Relaxed point defects in RbFe2P2 (I4/mmm)

Each is one defect in a periodic cell, named by the atoms that it adds and removes. Nearby atoms may have rearranged, and its site needn't be the most stable one. Unless it was free, the lattice is the bulk crystal's, which may come from another functional.

One interstitial K atom (Fe32KP32Rb16, net moment 0.1 μB), relaxed in r2SCAN with the lattice free:
81
Lattice="7.8066 7.8795 -0.0111 11.5038 -3.7331 0.0007 -23.1132 -0.2857 -14.1095" pbc="T T T"
Rb -19.308 -1.197 -14.094
Rb -11.581 -0.245 -14.106
Rb -15.336 3.676 -14.112
P -13.461 1.723 -11.856
P -9.688 -2.119 -11.842
P -17.282 1.684 -11.813
P -9.613 1.8 -11.812
P -5.728 1.872 -11.843
P -13.424 5.58 -11.798
P -9.537 5.645 -11.824
P -5.699 5.731 -11.827
Fe -7.754 -2.055 -10.579
Fe -13.504 -0.188 -10.588
Fe -9.606 -0.183 -10.607
Fe -5.802 -0.071 -10.607
Fe -15.353 1.681 -10.563
Fe -11.558 1.778 -10.572
Fe -7.648 1.796 -10.575
Fe -3.847 1.879 -10.55
Fe -13.411 3.631 -10.576
Fe -9.597 3.743 -10.569
Fe -5.7 3.774 -10.584
Fe -1.895 3.837 -10.604
Fe -11.461 5.608 -10.56
Fe -7.636 5.716 -10.567
Fe -3.763 5.73 -10.572
Fe -9.507 7.591 -10.612
P 0.051 3.857 -9.362
P -11.552 -0.185 -9.349
P -7.703 -0.131 -9.328
P -3.862 -0.088 -9.341
P -0.001 -0.041 -9.304
P -7.643 3.754 -9.338
P -3.793 3.811 -9.321
P 3.898 3.905 -9.327
Rb -1.951 -2.004 -7.058
Rb -9.601 1.783 -7.118
Rb -5.752 1.84 -7.061
Rb -1.898 1.893 -7.12
Rb 1.957 1.942 -7.06
Rb -5.7 5.727 -7.117
Rb -1.847 5.775 -7.074
Rb 2 5.827 -7.13
P -3.848 -0.07 -4.875
P 3.854 0.022 -4.851
P 0.059 3.863 -4.863
P 7.75 3.958 -4.87
P -7.71 -0.132 -4.843
P 0.013 -0.022 -4.837
P -3.802 3.807 -4.831
P 3.906 3.911 -4.828
Fe -0.002 -1.99 -3.629
Fe 3.799 -1.907 -3.606
Fe -5.756 -0.121 -3.612
Fe -1.941 -0.009 -3.604
Fe 1.953 -0.039 -3.571
Fe 5.756 0.073 -3.572
Fe -3.795 1.844 -3.609
Fe 0.001 1.941 -3.615
Fe 3.905 1.945 -3.597
Fe 7.72 2.039 -3.618
Fe -1.849 3.81 -3.592
Fe 1.961 3.911 -3.579
Fe 5.853 3.932 -3.586
Fe 9.657 3.994 -3.608
Fe 0.09 5.786 -3.625
Fe 3.915 5.894 -3.63
P 5.764 -1.911 -2.368
P 1.93 1.939 -2.364
P 9.656 2.038 -2.364
P 1.99 5.857 -2.367
P 5.878 5.922 -2.392
P 9.611 -1.834 -2.323
P 5.839 2.009 -2.335
P 9.685 5.896 -2.348
Rb 7.731 0.134 -0.074
Rb 15.459 1.083 -0.086
Rb 11.582 3.689 -0.071
Rb 7.791 7.827 -0.08
K 3.88 1.952 -0.034
Rb 15.491 4.363 -0.01
